Relaxed crystal structures

TaFeB (P-62m), relaxed in PBE:
{"group": "P-62m", "cell": {"a": 6.001, "c": 3.178}, "sites": [["Ta", "3g", 0.5892, 0, 0.5], ["Fe", "3f", 0.2404, 0, 0], ["B", "2c", "1/3", "2/3", 0], ["B", "1b", 0, 0, 0.5]]}

TaFeB (P-62m), no spin, relaxed in PBE:
{"group": "P-62m", "cell": {"a": 5.963, "c": 3.201}, "sites": [["Ta", "3g", 0.5886, 0, 0.5], ["Fe", "3f", 0.2393, 0, 0], ["B", "2c", "1/3", "2/3", 0], ["B", "1b", 0, 0, 0.5]]}

Ta2RuB2 (P4/mnc), relaxed in PBE:
{"group": "P4/mnc", "cell": {"a": 5.906, "c": 6.829}, "sites": [["Ta", "8h", 0.1862, 0.6666, 0], ["Ru", "4e", 0, 0, 0.2228], ["B", "8g", 0.3871, 0.8871, 0.25]]}

TaWB2 (Amm2), relaxed in PBE:
{"group": "Amm2", "cell": {"a": 3.131, "b": 3.243, "c": 8.583}, "sites": [["Ta", "2a", 0, 0, 0.146], ["W", "2b", 0.5, 0, 0.8557], ["B", "2a", 0, 0, 0.439], ["B", "2b", 0.5, 0, 0.5594]]}

TaWB3 (Cmcm), relaxed in PBE:
{"group": "Cmcm", "cell": {"a": 3.256, "b": 19.259, "c": 3.103}, "sites": [["Ta", "4c", 0, 0.4293, 0.25], ["W", "4c", 0, 0.7017, 0.25], ["B", "4c", 0, 0.0231, 0.25], ["B", "4c", 0, 0.1177, 0.25], ["B", "4c", 0, 0.8302, 0.25]]}

TaReB3 (Cmcm), relaxed in PBE:
{"group": "Cmcm", "cell": {"a": 3.434, "b": 18.584, "c": 3.024}, "sites": [["Ta", "4c", 0, 0.4274, 0.25], ["Re", "4c", 0, 0.7, 0.25], ["B", "4c", 0, 0.0242, 0.25], ["B", "4c", 0, 0.123, 0.25], ["B", "4c", 0, 0.8237, 0.25]]}

TaCrB3 (Cmcm), no spin, relaxed in PBE:
{"group": "Cmcm", "cell": {"a": 3.19, "b": 18.487, "c": 3.038}, "sites": [["Ta", "4c", 0, 0.4256, 0.25], ["Cr", "4c", 0, 0.7036, 0.25], ["B", "4c", 0, 0.0244, 0.25], ["B", "4c", 0, 0.1249, 0.25], ["B", "4c", 0, 0.823, 0.25]]}

Ta2WReB6 (Amm2), relaxed in PBE:
{"group": "Amm2", "cell": {"a": 3.067, "b": 3.322, "c": 19.015}, "sites": [["Ta", "2a", 0, 0, 0.4285], ["Ta", "2b", 0.5, 0, 0.5716], ["W", "2a", 0, 0, 0.7022], ["Re", "2b", 0.5, 0, 0.3016], ["B", "2a", 0, 0, 0.0232], ["B", "2b", 0.5, 0, 0.9761], ["B", "2a", 0, 0, 0.1191], ["B", "2b", 0.5, 0, 0.88], ["B", "2a", 0, 0, 0.8276], ["B", "2b", 0.5, 0, 0.1724]]}

Ta2ReB6 (P-6m2), relaxed in PBE:
{"group": "P-6m2", "cell": {"a": 2.997, "c": 11.112}, "sites": [["Re", "1c", "1/3", "2/3", 0], ["Ta", "2g", 0, 0, 0.3471], ["B", "2g", 0, 0, 0.139], ["B", "2h", "1/3", "2/3", 0.1966], ["B", "1d", "1/3", "2/3", 0.5], ["B", "1f", "2/3", "1/3", 0.5]]}
